Relaxed point defects in Sn4Zr3TiO12 (R-3)

Each is one defect in a periodic cell, named by the atoms that it adds and removes. Nearby atoms may have rearranged, and its site needn't be the most stable one. Unless it was free, the lattice is the bulk crystal's, which may come from another functional.

N in place of one O atom (NO47Sn16Ti4Zr12, atomic moments summing to 0.8 μB), loosely relaxed in HSE06:
80
Lattice="-5.3334 -9.2377 0 -10.6668 0 0 0 -6.1585 -13.5556" pbc="T T T"
Zr -10.682 -9.284 -13.475
Zr -7.964 -7.729 -13.517
Zr -2.72 -7.713 -13.527
Ti -10.729 -12.242 -13.375
O -11.54 -13.792 -12.456
O -6.297 -13.785 -12.476
O -6.157 -10.696 -12.489
O -6.168 -7.826 -12.484
O -14.285 -12.387 -12.401
O -8.987 -12.354 -12.441
O -8.892 -9.201 -12.397
O -3.69 -9.239 -12.428
O -11.616 -7.744 -12.412
O -8.807 -6.151 -12.444
O -3.528 -6.158 -12.423
N -11.489 -10.881 -12.33
Sn -13.365 -10.794 -11.52
Sn -7.988 -10.797 -11.352
Sn -5.344 -6.18 -11.358
Sn -10.682 -6.108 -11.37
Sn -10.671 -12.312 -8.995
Sn -5.279 -12.304 -8.99
Sn -7.989 -7.703 -8.997
Sn -2.649 -7.73 -8.989
O -12.549 -12.326 -7.915
O -7.11 -12.325 -7.944
O -9.716 -10.691 -7.922
O -4.471 -10.666 -7.869
O -12.398 -9.289 -7.918
O -6.959 -9.243 -7.885
O -4.486 -7.8 -7.878
O -9.843 -7.611 -7.876
O -1.65 -6.162 -7.888
O -7.088 -6.124 -7.926
O -9.81 -4.732 -7.878
O -4.376 -4.694 -7.928
Zr -7.924 -10.749 -6.85
Zr -13.366 -10.757 -6.8
Zr -10.647 -9.192 -6.783
Ti -5.314 -9.235 -6.78
Ti -10.653 -6.171 -6.833
Zr -5.314 -6.212 -6.843
Zr -8.038 -4.654 -6.785
Zr -2.596 -4.649 -6.814
O -6.125 -7.79 -5.75
O -11.491 -4.74 -5.752
O -11.585 -10.711 -5.697
O -6.159 -10.661 -5.749
O -8.873 -9.278 -5.705
O -14.324 -9.249 -5.734
O -11.471 -7.602 -5.745
O -9.005 -6.158 -5.745
O -3.564 -6.12 -5.705
O -6.25 -4.711 -5.71
O -8.844 -3.082 -5.68
O -3.426 -3.073 -5.723
Sn -13.314 -7.682 -4.62
Sn -7.977 -7.7 -4.624
Sn -10.671 -3.092 -4.622
Sn -5.293 -3.095 -4.625
Sn -5.342 -9.274 -2.168
Sn -10.663 -9.234 -2.175
Sn -8.09 -4.609 -2.151
Sn -2.642 -4.62 -2.153
O -12.498 -9.258 -1.112
O -7.224 -9.262 -1.1
O -9.853 -7.642 -1.068
O -4.409 -7.621 -1.114
O -7.122 -6.183 -1.129
O -7.005 -3.078 -1.052
O -1.766 -3.045 -1.062
O -9.73 -1.629 -1.076
O -12.351 -6.158 -1.02
O -9.879 -4.717 -0.974
O -4.501 -4.533 -1.034
O -4.491 -1.682 -1.043
Zr -13.282 -7.686 -0.031
Zr -8.121 -7.667 -0.041
Zr -5.377 -6.129 -0.012
Ti -5.36 -3.095 -0.023

N in place of one O atom (NO47Sn16Ti4Zr12, charge -1), loosely relaxed in HSE06:
80
Lattice="-5.3334 -9.2377 0 -10.6668 0 0 0 -6.1585 -13.5556" pbc="T T T"
Zr -5.344 -12.279 -13.554
Zr -10.679 -9.303 -13.498
Zr -2.713 -7.719 -13.549
Ti -10.715 -12.217 -13.396
O -11.516 -13.8 -12.486
O -6.279 -13.79 -12.487
O -8.961 -12.349 -12.462
O -6.154 -10.683 -12.505
O -3.692 -9.212 -12.497
O -6.168 -7.808 -12.511
O -8.795 -6.153 -12.472
O -14.262 -12.385 -12.446
N -11.485 -10.879 -12.411
O -8.882 -9.182 -12.421
O -11.599 -7.73 -12.449
O -3.514 -6.153 -12.45
Sn -13.332 -10.785 -11.371
Sn -7.988 -10.779 -11.384
Sn -5.333 -6.176 -11.395
Sn -10.659 -6.12 -11.395
Sn -10.668 -12.321 -8.981
Sn -5.334 -12.322 -8.984
Sn -8.008 -7.7 -8.977
Sn -2.668 -7.703 -8.98
O -12.543 -12.337 -7.882
O -7.152 -12.329 -7.888
O -9.739 -10.687 -7.884
O -12.417 -9.267 -7.892
O -6.987 -9.245 -7.85
O -7.102 -6.125 -7.891
O -4.382 -4.703 -7.879
O -4.506 -10.677 -7.845
O -4.51 -7.806 -7.85
O -9.856 -7.607 -7.838
O -1.659 -6.141 -7.836
O -9.819 -4.736 -7.839
Zr -13.385 -10.756 -6.817
Zr -7.952 -10.746 -6.813
Ti -5.334 -9.242 -6.756
Ti -10.668 -6.159 -6.806
Zr -5.329 -6.219 -6.813
Zr -10.671 -9.183 -6.747
Zr -8.049 -4.655 -6.746
Zr -2.616 -4.646 -6.746
O -11.616 -10.705 -5.682
O -6.183 -10.664 -5.718
O -14.34 -9.262 -5.723
O -8.898 -9.275 -5.668
O -6.143 -7.794 -5.722
O -11.489 -7.598 -5.711
O -9.014 -6.156 -5.709
O -3.584 -6.134 -5.665
O -11.499 -4.728 -5.709
O -6.261 -4.715 -5.675
O -8.849 -3.072 -5.667
O -3.459 -3.066 -5.676
Sn -13.333 -7.704 -4.584
Sn -7.992 -7.699 -4.583
Sn -10.665 -3.077 -4.583
Sn -5.333 -3.08 -4.577
Sn -5.331 -9.257 -2.185
Sn -10.655 -9.221 -2.192
Sn -8.05 -4.608 -2.164
Sn -2.642 -4.623 -2.148
O -12.489 -9.248 -1.146
O -7.205 -9.249 -1.127
O -9.818 -7.642 -1.108
O -4.399 -7.618 -1.13
O -12.332 -6.172 -1.071
O -7.095 -6.183 -1.144
O -4.508 -4.53 -1.064
O -6.995 -3.07 -1.081
O -1.752 -3.028 -1.111
O -4.484 -1.659 -1.082
O -9.717 -1.616 -1.119
O -9.835 -4.706 -1.014
Zr -8.099 -7.66 -0.07
Zr -13.267 -7.664 -0.035
Ti -5.324 -3.078 -0.023
Zr -7.958 -1.565 -0.016

N in place of one O atom (NO47Sn16Ti4Zr12, charge +1), loosely relaxed in HSE06:
80
Lattice="-5.3334 -9.2377 0 -10.6668 0 0 0 -6.1585 -13.5556" pbc="T T T"
Zr -5.318 -12.252 -13.465
Ti -10.452 -12.398 -13.443
Zr -13.292 -13.851 -13.309
N -11.874 -11.083 -13
O -6.253 -13.844 -12.461
O -6.185 -10.656 -12.478
O -9.022 -9.232 -12.546
O -3.72 -9.213 -12.509
O -11.605 -7.943 -12.549
O -6.221 -7.823 -12.48
O -3.458 -6.19 -12.476
O -11.434 -13.797 -12.422
O -8.935 -12.344 -12.445
O -8.821 -6.181 -12.379
O -14.315 -12.39 -12.248
Sn -13.339 -10.726 -11.377
Sn -10.762 -6.303 -11.365
Sn -7.988 -10.659 -11.348
Sn -5.248 -6.235 -11.337
Sn -10.66 -12.297 -8.953
Sn -5.324 -12.302 -8.956
Sn -2.661 -7.712 -8.954
Sn -7.995 -7.715 -8.948
O -12.53 -12.318 -7.887
O -7.144 -12.312 -7.893
O -9.722 -10.688 -7.869
O -12.407 -9.269 -7.879
O -7.087 -6.127 -7.904
O -9.817 -4.732 -7.857
O -4.386 -4.689 -7.892
O -4.486 -10.664 -7.834
O -6.976 -9.246 -7.834
O -4.499 -7.803 -7.838
O -9.842 -7.608 -7.839
O -1.65 -6.145 -7.848
Zr -13.373 -10.749 -6.787
Zr -7.937 -10.745 -6.778
Ti -5.321 -9.235 -6.75
Ti -10.658 -6.156 -6.803
Zr -5.322 -6.213 -6.804
Zr -8.041 -4.649 -6.778
Zr -2.607 -4.644 -6.778
Zr -10.656 -9.181 -6.747
O -11.595 -10.707 -5.663
O -6.16 -10.664 -5.701
O -14.326 -9.249 -5.702
O -6.139 -7.785 -5.713
O -11.477 -7.591 -5.71
O -9.002 -6.145 -5.72
O -3.571 -6.121 -5.669
O -11.494 -4.726 -5.72
O -6.257 -4.702 -5.685
O -8.839 -3.08 -5.668
O -3.441 -3.077 -5.667
O -8.892 -9.269 -5.649
Sn -13.314 -7.684 -4.606
Sn -7.989 -7.68 -4.602
Sn -10.653 -3.092 -4.607
Sn -5.32 -3.09 -4.61
Sn -10.741 -9.248 -2.179
Sn -5.244 -9.103 -2.219
Sn -7.917 -4.667 -2.228
Sn -2.82 -4.582 -2.226
O -1.809 -2.985 -1.326
O -9.716 -1.579 -1.206
O -7.162 -9.27 -1.146
O -9.833 -7.619 -1.052
O -7.033 -6.226 -1.101
O -9.762 -4.795 -1.108
O -7.014 -3.038 -1.079
O -4.531 -1.649 -1.071
O -12.522 -9.159 -1.022
O -4.274 -7.527 -1.026
O -4.558 -4.52 -1.04
O -12.396 -5.732 -0.566
Zr -10.672 -3.156 -0.293
Zr -7.951 -7.754 -0.069
Ti -5.376 -3.05 -0.008
Zr -7.982 -1.572 -0.004
Zr -2.725 -1.619 -0.039
